Relaxed structures from a DFT study of In on Ga's site at the inversion domain boundary of the type IDB* on (10-10) in GaN (P63mc)

They can include metastable forms and reference structures, such as a clean host or a free molecule. Learned potentials proposed many of the starting structures, and made any amorphous part.

A guest at one site (Ga143InN144), relaxed in r2SCAN:
288
Lattice="9.551 0 0 0 10.3685 0 0 0 33.1744" pbc="T T T"
N 6.367 3.202 0.845
N 0.001 3.201 0.86
N 3.183 3.201 0.86
Ga 0 5.154 0.863
Ga 3.184 5.154 0.863
Ga 6.367 5.155 0.857
N 0 8.385 0.866
N 3.184 8.385 0.866
N 6.367 8.385 0.863
Ga 0.001 10.338 0.868
Ga 3.183 10.338 0.868
Ga 6.367 10.337 0.866
N 1.592 0.61 1.788
N 4.776 0.607 1.785
N 7.959 0.607 1.785
Ga 1.592 2.563 1.778
Ga 4.782 2.56 1.763
Ga 7.953 2.56 1.763
N 1.592 5.793 1.78
N 4.778 5.795 1.776
N 7.957 5.795 1.776
Ga 1.592 7.746 1.783
Ga 4.777 7.747 1.781
Ga 7.958 7.747 1.781
N 1.592 3.199 3.622
N 4.791 3.203 3.59
N 7.944 3.203 3.59
Ga 1.592 5.156 3.619
Ga 4.78 5.156 3.613
Ga 7.955 5.156 3.613
N 1.592 8.392 3.621
N 4.78 8.389 3.62
N 7.955 8.389 3.62
Ga 1.592 10.345 3.63
Ga 4.777 10.342 3.628
Ga 7.958 10.342 3.628
N 6.367 0.611 4.547
Ga 3.209 2.558 4.501
Ga 6.367 2.563 4.527
Ga 9.526 2.558 4.501
N 3.187 5.805 4.52
N 6.367 5.791 4.542
N 9.548 5.805 4.52
Ga 3.186 7.748 4.526
Ga 6.367 7.742 4.537
Ga 9.549 7.748 4.526
N 0 0.606 4.555
N 3.184 0.606 4.555
N 3.32 3.265 6.292
N 9.415 3.265 6.293
N 6.367 3.208 6.372
Ga 6.367 5.15 6.391
Ga 3.216 5.189 6.365
Ga 9.519 5.189 6.365
N 3.189 8.368 6.376
N 6.367 8.397 6.378
N 9.545 8.368 6.376
Ga 3.186 10.314 6.404
Ga 6.367 10.338 6.394
Ga 9.548 10.314 6.404
N 1.592 0.474 7.33
N 4.775 0.591 7.285
N 7.96 0.591 7.285
Ga 4.803 2.572 7.269
Ga 7.932 2.572 7.269
In 1.592 2.655 7.284
N 1.592 5.745 7.269
N 4.789 5.792 7.282
N 7.946 5.792 7.282
Ga 1.592 7.755 7.272
Ga 4.784 7.763 7.275
Ga 7.951 7.763 7.275
Ga 4.773 0.65 9.234
Ga 7.962 0.65 9.234
N 4.772 2.633 9.224
N 7.962 2.633 9.224
Ga 1.592 5.828 9.228
Ga 4.777 5.837 9.228
Ga 7.957 5.837 9.228
N 1.592 7.806 9.22
N 4.778 7.819 9.224
N 7.957 7.819 9.224
Ga 1.592 0.614 9.269
N 1.592 2.584 9.386
N 3.197 0.007 10.139
N 6.367 0.024 10.122
N 9.538 0.007 10.139
Ga 6.367 3.259 10.11
N 3.187 5.202 10.12
N 6.367 5.204 10.119
N 9.548 5.202 10.12
Ga 3.187 8.434 10.109
Ga 6.367 8.448 10.109
Ga 9.548 8.434 10.109
Ga 3.202 3.256 10.156
Ga 9.533 3.256 10.156
Ga 3.189 0.668 11.975
Ga 6.367 0.671 11.966
Ga 9.546 0.668 11.975
N 3.198 2.617 11.993
N 6.367 2.622 11.959
N 9.537 2.617 11.993
Ga 0 5.854 11.965
Ga 3.184 5.854 11.965
Ga 6.367 5.856 11.961
N 0 7.802 11.958
N 3.184 7.802 11.958
N 6.367 7.806 11.954
N 1.592 0.027 12.879
N 4.78 0.025 12.883
N 7.955 0.025 12.883
Ga 1.592 3.254 12.885
Ga 4.785 3.259 12.892
Ga 7.95 3.259 12.892
N 1.592 5.209 12.875
N 4.778 5.213 12.877
N 7.957 5.213 12.877
Ga 1.592 8.441 12.873
Ga 4.777 8.441 12.874
Ga 7.958 8.441 12.874
Ga 1.592 0.668 14.718
Ga 4.778 0.668 14.72
Ga 7.957 0.668 14.72
N 1.592 2.62 14.724
N 4.78 2.621 14.727
N 7.955 2.621 14.727
Ga 1.592 5.852 14.714
Ga 4.776 5.854 14.716
Ga 7.959 5.854 14.716
N 1.592 7.805 14.713
N 4.776 7.806 14.714
N 7.959 7.806 14.714
N 0 0.029 15.634
N 3.184 0.029 15.634
N 6.367 0.028 15.638
Ga -0.001 3.26 15.636
Ga 3.185 3.26 15.636
Ga 6.367 3.262 15.644
N 0 5.214 15.631
N 3.184 5.214 15.631
N 6.367 5.215 15.634
Ga 0 8.445 15.631
Ga 3.184 8.445 15.631
Ga 6.367 8.445 15.632
Ga 0 0.67 17.471
Ga 3.184 0.67 17.471
Ga 6.367 0.67 17.474
N 0 2.623 17.473
N 3.184 2.623 17.473
N 6.367 2.623 17.479
Ga 0 5.854 17.469
Ga 3.184 5.854 17.469
Ga 6.367 5.855 17.471
N 0 7.807 17.469
N 3.184 7.807 17.469
N 6.367 7.808 17.47
N 1.592 0.032 18.388
N 4.775 0.032 18.389
N 7.96 0.032 18.389
Ga 1.592 3.264 18.387
Ga 4.775 3.264 18.39
Ga 7.96 3.264 18.39
N 1.592 5.216 18.386
N 4.775 5.216 18.387
N 7.96 5.216 18.387
Ga 1.592 8.448 18.385
Ga 4.775 8.448 18.386
Ga 7.96 8.448 18.386
Ga 1.592 0.671 20.226
Ga 4.775 0.671 20.227
Ga 7.96 0.671 20.227
N 1.592 2.625 20.225
N 4.775 2.625 20.227
N 7.96 2.625 20.227
Ga 1.592 5.855 20.225
Ga 4.775 5.855 20.226
Ga 7.959 5.855 20.226
N 1.592 7.809 20.223
N 4.776 7.809 20.224
N 7.959 7.809 20.224
N 0 0.034 21.142
N 3.184 0.034 21.142
N 6.367 0.035 21.142
Ga 0 3.269 21.135
Ga 3.183 3.27 21.135
Ga 6.367 3.269 21.135
N 0 5.219 21.141
N 3.184 5.219 21.141
N 6.367 5.219 21.141
Ga 0 8.454 21.133
Ga 3.184 8.454 21.133
Ga 6.367 8.454 21.133
Ga 0 0.674 22.988
Ga 3.184 0.674 22.988
Ga 6.367 0.674 22.988
N 0 2.618 22.974
N 3.184 2.618 22.974
N 6.367 2.618 22.975
Ga 0 5.859 22.987
Ga 3.184 5.859 22.987
Ga 6.367 5.858 22.987
N 0 7.803 22.974
N 3.184 7.803 22.974
N 6.367 7.803 22.974
N 1.592 0.046 23.867
N 4.776 0.046 23.867
N 7.959 0.046 23.867
Ga 1.592 3.249 23.859
Ga 4.776 3.249 23.859
Ga 7.959 3.249 23.859
N 1.592 5.23 23.866
N 4.776 5.23 23.866
N 7.959 5.23 23.866
Ga 1.592 8.434 23.859
Ga 4.776 8.434 23.859
Ga 7.959 8.434 23.859
N 1.592 3.185 25.803
N 4.776 3.185 25.804
N 7.959 3.185 25.804
Ga 1.592 5.166 25.811
Ga 4.776 5.166 25.811
Ga 7.959 5.166 25.811
N 1.592 8.369 25.804
N 4.776 8.369 25.804
N 7.959 8.369 25.804
Ga 1.592 10.35 25.812
Ga 4.776 10.35 25.812
Ga 7.959 10.35 25.812
N 0 0.612 26.698
N 3.184 0.612 26.698
N 6.367 0.612 26.698
Ga 0 2.557 26.682
Ga 3.184 2.557 26.682
Ga 6.367 2.557 26.683
N 0 5.797 26.696
N 3.184 5.797 26.696
N 6.367 5.797 26.696
Ga 0 7.741 26.684
Ga 3.184 7.741 26.684
Ga 6.367 7.741 26.684
N 0.001 3.196 28.528
N 3.183 3.196 28.528
N 6.367 3.196 28.528
Ga 0 5.146 28.536
Ga 3.183 5.146 28.536
Ga 6.367 5.146 28.536
N 0 8.38 28.53
N 3.183 8.38 28.53
N 6.367 8.38 28.53
Ga 0 10.33 28.538
Ga 3.184 10.33 28.538
Ga 6.367 10.33 28.538
N 1.592 0.605 29.448
N 4.775 0.605 29.447
N 7.96 0.605 29.447
Ga 1.592 2.56 29.443
Ga 4.775 2.559 29.442
Ga 7.96 2.559 29.442
N 1.592 5.79 29.446
N 4.775 5.79 29.445
N 7.96 5.79 29.445
Ga 1.592 7.744 29.446
Ga 4.775 7.744 29.445
Ga 7.96 7.744 29.445
N 1.592 3.199 31.281
N 4.774 3.199 31.279
N 7.961 3.199 31.279
Ga 1.592 5.152 31.284
Ga 4.775 5.151 31.283
Ga 7.96 5.151 31.283
N 1.592 8.383 31.285
N 4.775 8.383 31.284
N 7.96 8.383 31.284
Ga 1.592 10.335 31.287
Ga 4.775 10.335 31.286
Ga 7.96 10.335 31.286
N 0 0.607 32.204
N 3.184 0.607 32.204
N 6.367 0.606 32.201
Ga 0.001 2.56 32.198
Ga 3.183 2.56 32.198
Ga 6.367 2.56 32.189
N 0 5.792 32.2
N 3.184 5.792 32.2
N 6.367 5.793 32.196
Ga 0 7.745 32.202
Ga 3.184 7.745 32.202
Ga 6.367 7.745 32.2

A guest at one site (Ga143InN144), relaxed in r2SCAN:
288
Lattice="9.551 0 0 0 10.3685 0 0 0 33.1744" pbc="T T T"
Ga 3.192 10.326 0.85
Ga 6.359 10.326 0.85
N 0 3.189 0.866
N 3.187 3.191 0.861
N 6.365 3.191 0.861
Ga 0 5.142 0.867
Ga 3.185 5.143 0.865
Ga 6.366 5.143 0.865
N 0 8.375 0.864
N 3.187 8.373 0.862
N 6.365 8.373 0.862
Ga 0 10.329 0.855
N 1.604 0.597 1.753
N 4.776 0.597 1.781
N 7.947 0.597 1.753
Ga 1.596 2.549 1.777
Ga 7.955 2.549 1.777
Ga 4.776 2.551 1.783
N 1.593 5.782 1.782
N 4.776 5.78 1.788
N 7.958 5.782 1.782
Ga 1.594 7.734 1.777
Ga 4.776 7.733 1.783
Ga 7.958 7.734 1.777
N 1.605 3.193 3.614
N 4.776 3.186 3.624
N 7.946 3.193 3.614
Ga 1.601 5.14 3.621
Ga 4.776 5.141 3.628
Ga 7.95 5.14 3.621
N 1.591 8.37 3.619
N 4.776 8.374 3.622
N 7.961 8.37 3.619
Ga 1.606 10.328 3.585
Ga 4.776 10.328 3.622
Ga 7.946 10.328 3.585
N 0 0.643 4.396
N 3.181 0.589 4.545
N 6.37 0.589 4.545
Ga 3.185 2.542 4.539
Ga 6.367 2.542 4.539
Ga 0 2.572 4.51
N 0 5.746 4.538
N 3.185 5.782 4.548
N 6.366 5.782 4.548
Ga 0 7.691 4.515
Ga 3.184 7.731 4.534
Ga 6.367 7.731 4.534
N 0 3.17 6.382
N 3.196 3.204 6.376
N 6.356 3.204 6.376
Ga 0 5.128 6.399
Ga 3.194 5.14 6.395
Ga 6.357 5.139 6.395
N 0 8.222 6.376
N 3.181 8.375 6.379
N 6.37 8.375 6.379
In 0 10.331 6.4
Ga 3.211 10.323 6.401
Ga 6.341 10.323 6.401
N 4.776 0.585 7.291
Ga 1.615 2.6 7.296
Ga 4.776 2.564 7.274
Ga 7.936 2.6 7.296
N 1.6 5.728 7.296
N 7.951 5.728 7.296
N 4.776 5.777 7.286
Ga 1.609 7.702 7.274
Ga 7.943 7.702 7.274
Ga 4.776 7.753 7.272
N 1.72 0.641 7.356
N 7.832 0.641 7.356
Ga 4.776 0.657 9.239
N 4.776 2.639 9.224
N 1.591 2.668 9.246
N 7.961 2.667 9.246
Ga 1.594 5.831 9.243
Ga 4.776 5.849 9.234
Ga 7.957 5.831 9.243
N 1.595 7.817 9.218
N 4.776 7.831 9.219
N 7.956 7.817 9.218
Ga 1.615 0.686 9.274
Ga 7.936 0.686 9.274
N 0 0.037 10.119
N 3.195 0.03 10.148
N 6.356 0.03 10.148
Ga 0 3.283 10.126
Ga 3.192 3.276 10.118
Ga 6.359 3.276 10.118
N 0 5.223 10.133
N 3.191 5.219 10.13
N 6.36 5.219 10.13
Ga 0 8.455 10.094
Ga 3.183 8.454 10.106
Ga 6.368 8.454 10.106
N 0 7.825 11.949
Ga 0 0.682 11.968
Ga 3.19 0.684 11.98
Ga 6.361 0.684 11.98
N 0 2.633 11.966
N 3.186 2.635 11.964
N 6.365 2.635 11.964
Ga 0 5.875 11.969
Ga 3.185 5.87 11.969
Ga 6.366 5.87 11.969
N 3.184 7.819 11.955
N 6.367 7.819 11.955
N 1.592 0.042 12.88
N 4.776 0.039 12.893
N 7.96 0.042 12.88
Ga 1.593 3.272 12.877
Ga 4.776 3.273 12.881
Ga 7.958 3.272 12.877
N 1.592 5.226 12.877
N 4.776 5.226 12.881
N 7.959 5.226 12.877
Ga 1.592 8.457 12.871
Ga 4.776 8.455 12.874
Ga 7.959 8.457 12.871
Ga 1.591 0.681 14.718
Ga 4.776 0.681 14.725
Ga 7.96 0.681 14.718
N 1.592 2.633 14.716
N 4.776 2.633 14.719
N 7.959 2.633 14.716
Ga 1.592 5.865 14.715
Ga 4.776 5.865 14.718
Ga 7.959 5.865 14.715
N 1.592 7.818 14.711
N 4.776 7.817 14.714
N 7.96 7.818 14.711
N 0 0.04 15.633
N 3.182 0.04 15.635
N 6.369 0.04 15.635
Ga 0 3.272 15.632
Ga 3.183 3.272 15.634
Ga 6.368 3.272 15.634
N 0 5.225 15.631
N 3.183 5.225 15.633
N 6.368 5.225 15.633
Ga 0 8.456 15.629
Ga 3.183 8.456 15.63
Ga 6.368 8.456 15.63
Ga 0 0.679 17.47
Ga 3.183 0.679 17.472
Ga 6.368 0.679 17.472
N 0 2.632 17.469
N 3.183 2.632 17.471
N 6.368 2.632 17.471
Ga 0 5.863 17.469
Ga 3.183 5.863 17.47
Ga 6.368 5.863 17.47
N 0 7.816 17.467
N 3.183 7.816 17.468
N 6.368 7.816 17.468
N 1.591 0.039 18.387
N 4.776 0.04 18.387
N 7.96 0.039 18.387
Ga 1.591 3.271 18.386
Ga 4.776 3.271 18.386
Ga 7.96 3.271 18.386
N 1.592 5.224 18.386
N 4.776 5.224 18.386
N 7.96 5.224 18.386
Ga 1.592 8.455 18.384
Ga 4.776 8.455 18.384
Ga 7.959 8.455 18.384
Ga 1.592 0.676 20.226
Ga 4.776 0.676 20.226
Ga 7.959 0.676 20.226
N 1.592 2.63 20.223
N 4.775 2.63 20.223
N 7.959 2.63 20.223
Ga 1.592 5.861 20.225
Ga 4.776 5.861 20.225
Ga 7.959 5.861 20.225
N 1.592 7.815 20.222
N 4.775 7.815 20.222
N 7.959 7.815 20.222
N 0 0.039 21.14
N 3.184 0.039 21.14
N 6.367 0.039 21.14
Ga 0 3.274 21.133
Ga 3.184 3.274 21.133
Ga 6.367 3.274 21.133
N 0 5.223 21.14
N 3.184 5.223 21.14
N 6.367 5.223 21.14
Ga 0 8.458 21.132
Ga 3.184 8.458 21.132
Ga 6.367 8.458 21.132
Ga 0 0.676 22.986
Ga 3.184 0.676 22.986
Ga 6.367 0.676 22.986
N 0 2.621 22.972
N 3.184 2.621 22.972
N 6.367 2.621 22.972
Ga 0 5.86 22.987
Ga 3.184 5.86 22.987
Ga 6.367 5.86 22.987
N 0 7.805 22.971
N 3.184 7.805 22.971
N 6.367 7.805 22.971
N 1.592 0.047 23.865
N 4.775 0.047 23.865
N 7.959 0.047 23.865
Ga 1.592 3.251 23.858
Ga 4.775 3.251 23.858
Ga 7.959 3.251 23.858
N 1.592 5.232 23.866
N 4.775 5.232 23.866
N 7.959 5.232 23.866
Ga 1.592 8.435 23.857
Ga 4.775 8.435 23.857
Ga 7.959 8.435 23.857
N 1.592 3.183 25.803
N 4.776 3.183 25.803
N 7.959 3.183 25.803
Ga 1.592 5.164 25.811
Ga 4.776 5.164 25.811
Ga 7.959 5.164 25.811
N 1.592 8.367 25.802
N 4.776 8.367 25.802
N 7.959 8.367 25.802
Ga 1.592 10.349 25.81
Ga 4.776 10.349 25.81
Ga 7.96 10.349 25.81
N 0 0.61 26.695
N 3.183 0.61 26.694
N 6.368 0.61 26.694
Ga 0 2.554 26.682
Ga 3.183 2.554 26.681
Ga 6.368 2.554 26.681
N 0 5.794 26.697
N 3.184 5.794 26.697
N 6.367 5.794 26.697
Ga 0 7.739 26.682
Ga 3.183 7.738 26.681
Ga 6.368 7.738 26.681
N 0 3.192 28.529
N 3.183 3.192 28.528
N 6.368 3.192 28.528
Ga 0 5.141 28.537
Ga 3.183 5.141 28.536
Ga 6.368 5.141 28.536
N 0 8.376 28.529
N 3.183 8.376 28.528
N 6.368 8.376 28.528
Ga 0 10.325 28.535
Ga 3.183 10.325 28.533
Ga 6.368 10.325 28.533
N 1.592 0.6 29.443
N 4.776 0.601 29.439
N 7.959 0.6 29.443
Ga 1.592 2.554 29.444
Ga 4.776 2.554 29.442
Ga 7.959 2.554 29.444
N 1.592 5.784 29.448
N 4.776 5.784 29.446
N 7.959 5.784 29.448
Ga 1.592 7.738 29.444
Ga 4.776 7.738 29.442
Ga 7.959 7.738 29.444
N 1.592 3.191 31.284
N 4.776 3.192 31.28
N 7.959 3.191 31.284
Ga 1.592 5.143 31.286
Ga 4.776 5.144 31.284
Ga 7.959 5.143 31.286
N 1.592 8.375 31.283
N 4.776 8.374 31.281
N 7.959 8.375 31.283
Ga 1.593 10.328 31.281
Ga 4.776 10.327 31.274
Ga 7.959 10.328 31.281
N 0 0.599 32.194
N 3.188 0.599 32.19
N 6.363 0.599 32.19
Ga 0 2.552 32.2
Ga 3.185 2.552 32.198
Ga 6.366 2.552 32.198
N 0 5.782 32.203
N 3.185 5.782 32.202
N 6.367 5.782 32.202
Ga 0 7.736 32.2
Ga 3.185 7.735 32.199
Ga 6.366 7.735 32.199

A guest at one site (Ga143InN144), relaxed in r2SCAN:
288
Lattice="9.551 0 0 0 10.3685 0 0 0 33.1744" pbc="T T T"
N 3.198 3.197 0.836
N 6.352 3.197 0.836
N -0.001 3.192 0.865
Ga -0.001 5.147 0.864
Ga 3.187 5.149 0.859
Ga 6.363 5.149 0.859
N -0.001 8.385 0.866
N 3.186 8.382 0.864
N 6.363 8.382 0.864
Ga -0.001 10.337 0.869
Ga 3.186 10.335 0.865
Ga 6.364 10.335 0.865
N 1.594 0.602 1.79
N 4.775 0.606 1.788
N 7.956 0.602 1.79
Ga 1.615 2.558 1.754
Ga 4.775 2.561 1.777
Ga 7.935 2.558 1.753
N 1.593 5.794 1.771
N 4.775 5.788 1.787
N 7.957 5.794 1.771
Ga 1.593 7.74 1.775
Ga 4.775 7.741 1.786
Ga 7.956 7.74 1.775
N 1.714 3.249 3.55
N 7.836 3.249 3.55
N 4.775 3.198 3.619
Ga 4.775 5.15 3.629
Ga 1.615 5.181 3.615
Ga 7.935 5.181 3.615
N 1.6 8.348 3.622
N 7.95 8.348 3.622
N 4.775 8.385 3.626
Ga 1.606 10.296 3.623
Ga 4.775 10.337 3.63
Ga 7.944 10.296 3.623
Ga 3.208 2.553 4.536
Ga 6.342 2.553 4.536
Ga -0.001 7.729 4.544
Ga 3.192 7.737 4.547
Ga 6.358 7.737 4.547
N -0.001 0.446 4.556
N 3.181 0.6 4.551
N 6.369 0.6 4.551
In -0.001 2.56 4.553
N -0.001 5.763 4.551
N 3.195 5.796 4.557
N 6.355 5.796 4.557
N 3.18 3.201 6.387
N 6.37 3.201 6.387
Ga 3.185 5.149 6.4
Ga 6.365 5.149 6.4
Ga -0.001 5.181 6.432
N -0.001 8.357 6.399
N 3.185 8.394 6.388
N 6.365 8.394 6.388
Ga -0.001 10.296 6.425
Ga 3.182 10.338 6.403
Ga 6.368 10.338 6.403
N -0.001 3.259 6.551
N 1.589 0.592 7.292
N 4.775 0.597 7.285
N 7.961 0.592 7.292
Ga 1.607 2.58 7.323
Ga 4.775 2.577 7.28
Ga 7.943 2.58 7.323
N 1.606 5.787 7.292
N 4.775 5.776 7.286
N 7.944 5.787 7.292
Ga 1.601 7.758 7.284
Ga 4.775 7.759 7.277
Ga 7.948 7.758 7.284
Ga 1.593 0.648 9.243
Ga 7.957 0.648 9.243
Ga 4.775 0.657 9.233
N 4.775 2.638 9.228
Ga 1.595 5.841 9.238
Ga 4.775 5.839 9.232
Ga 7.955 5.841 9.238
N 1.593 7.824 9.231
N 4.775 7.82 9.224
N 7.957 7.824 9.231
N 1.602 2.625 9.26
N 7.948 2.625 9.26
N -0.001 0.022 10.127
N 3.188 0.023 10.125
N 6.362 0.023 10.125
Ga -0.001 3.262 10.115
Ga 3.19 3.265 10.123
Ga 6.36 3.265 10.123
N -0.001 5.208 10.119
N 3.185 5.209 10.125
N 6.365 5.209 10.125
Ga 0 8.447 10.111
Ga 3.186 8.448 10.111
Ga 6.364 8.448 10.111
Ga 0 0.677 11.966
Ga 3.185 0.676 11.966
Ga 6.365 0.676 11.966
N 0 2.627 11.962
N 3.187 2.626 11.967
N 6.363 2.626 11.967
Ga 0 5.859 11.962
Ga 3.184 5.862 11.965
Ga 6.366 5.862 11.965
N 0 7.809 11.957
N 3.184 7.811 11.957
N 6.366 7.811 11.957
N 1.592 0.033 12.875
N 4.775 0.032 12.877
N 7.958 0.033 12.875
Ga 1.592 3.263 12.875
Ga 4.775 3.264 12.882
Ga 7.958 3.263 12.875
N 1.591 5.217 12.874
N 4.775 5.218 12.877
N 7.959 5.217 12.874
Ga 1.591 8.447 12.872
Ga 4.775 8.448 12.874
Ga 7.959 8.447 12.872
Ga 1.592 0.673 14.713
Ga 4.775 0.673 14.715
Ga 7.959 0.673 14.713
N 1.592 2.626 14.714
N 4.775 2.626 14.719
N 7.959 2.626 14.714
Ga 1.591 5.858 14.712
Ga 4.775 5.858 14.715
Ga 7.959 5.858 14.712
N 1.591 7.811 14.711
N 4.775 7.811 14.713
N 7.959 7.811 14.711
N 0 0.034 15.629
N 3.183 0.034 15.63
N 6.367 0.034 15.63
Ga 0 3.265 15.63
Ga 3.183 3.265 15.632
Ga 6.368 3.265 15.632
N 0 5.218 15.629
N 3.183 5.219 15.629
N 6.367 5.219 15.629
Ga 0 8.45 15.628
Ga 3.183 8.45 15.629
Ga 6.367 8.45 15.629
Ga 0 0.674 17.466
Ga 3.183 0.674 17.467
Ga 6.367 0.674 17.467
N 0 2.627 17.467
N 3.183 2.627 17.468
N 6.367 2.627 17.468
Ga 0 5.858 17.466
Ga 3.183 5.858 17.467
Ga 6.367 5.858 17.467
N 0 7.811 17.466
N 3.183 7.811 17.466
N 6.367 7.811 17.466
N 1.591 0.035 18.383
N 4.775 0.035 18.383
N 7.959 0.035 18.383
Ga 1.591 3.267 18.383
Ga 4.775 3.267 18.383
Ga 7.959 3.267 18.383
N 1.591 5.219 18.383
N 4.775 5.219 18.383
N 7.959 5.219 18.383
Ga 1.591 8.451 18.382
Ga 4.775 8.451 18.382
Ga 7.959 8.451 18.382
Ga 1.591 0.673 20.222
Ga 4.775 0.673 20.223
Ga 7.959 0.673 20.222
N 1.591 2.627 20.221
N 4.775 2.627 20.221
N 7.959 2.627 20.22
Ga 1.591 5.858 20.222
Ga 4.775 5.858 20.222
Ga 7.959 5.858 20.222
N 1.591 7.812 20.22
N 4.775 7.812 20.22
N 7.959 7.812 20.22
N 0 0.036 21.138
N 3.183 0.036 21.138
N 6.367 0.036 21.138
Ga 0 3.271 21.13
Ga 3.183 3.271 21.13
Ga 6.367 3.271 21.13
N 0 5.221 21.137
N 3.183 5.221 21.137
N 6.367 5.221 21.137
Ga 0 8.456 21.13
Ga 3.183 8.456 21.13
Ga 6.367 8.456 21.13
Ga 0 0.675 22.984
Ga 3.183 0.675 22.984
Ga 6.367 0.675 22.984
N 0 2.619 22.969
N 3.183 2.619 22.969
N 6.367 2.619 22.969
Ga 0 5.859 22.983
Ga 3.183 5.859 22.983
Ga 6.367 5.859 22.983
N 0 7.804 22.97
N 3.183 7.804 22.97
N 6.367 7.804 22.97
N 1.591 0.047 23.864
N 4.775 0.047 23.864
N 7.959 0.047 23.864
Ga 1.591 3.25 23.854
Ga 4.775 3.25 23.854
Ga 7.959 3.25 23.854
N 1.591 5.231 23.863
N 4.775 5.231 23.863
N 7.959 5.231 23.863
Ga 1.591 8.434 23.855
Ga 4.775 8.434 23.856
Ga 7.959 8.434 23.855
N 1.591 3.184 25.798
N 4.775 3.184 25.799
N 7.959 3.184 25.798
Ga 1.591 5.165 25.808
Ga 4.775 5.165 25.808
Ga 7.959 5.165 25.808
N 1.591 8.368 25.801
N 4.775 8.368 25.801
N 7.959 8.368 25.801
Ga 1.591 10.349 25.809
Ga 4.775 10.349 25.809
Ga 7.959 10.349 25.809
N 0 0.611 26.695
N 3.183 0.611 26.694
N 6.367 0.611 26.694
Ga 0 2.556 26.679
Ga 3.182 2.555 26.677
Ga 6.368 2.556 26.677
N 0 5.796 26.694
N 3.183 5.796 26.693
N 6.367 5.796 26.693
Ga 0 7.74 26.681
Ga 3.183 7.74 26.68
Ga 6.367 7.74 26.68
N 0 3.194 28.524
N 3.181 3.194 28.522
N 6.369 3.194 28.522
Ga 0 5.144 28.534
Ga 3.183 5.144 28.533
Ga 6.368 5.144 28.533
N 0 8.378 28.528
N 3.182 8.378 28.527
N 6.368 8.378 28.527
Ga 0 10.328 28.536
Ga 3.182 10.328 28.535
Ga 6.368 10.328 28.535
N 1.591 0.603 29.446
N 4.775 0.603 29.443
N 7.959 0.603 29.446
Ga 1.591 2.558 29.44
Ga 4.775 2.557 29.431
Ga 7.96 2.558 29.44
N 1.591 5.788 29.444
N 4.775 5.789 29.441
N 7.959 5.788 29.444
Ga 1.591 7.742 29.444
Ga 4.775 7.742 29.441
Ga 7.959 7.742 29.444
N 1.591 3.196 31.278
N 4.775 3.197 31.264
N 7.959 3.196 31.278
Ga 1.592 5.149 31.283
Ga 4.775 5.149 31.278
Ga 7.958 5.149 31.283
N 1.591 8.38 31.284
N 4.775 8.38 31.28
N 7.959 8.38 31.284
Ga 1.591 10.332 31.285
Ga 4.775 10.331 31.281
Ga 7.959 10.332 31.285
N -0.001 0.605 32.204
N 3.184 0.603 32.2
N 6.366 0.603 32.199
Ga -0.001 2.558 32.197
Ga 3.189 2.557 32.183
Ga 6.361 2.557 32.183
N -0.001 5.787 32.2
N 3.185 5.79 32.197
N 6.365 5.79 32.197
Ga -0.001 7.741 32.202
Ga 3.184 7.742 32.2
Ga 6.366 7.742 32.2
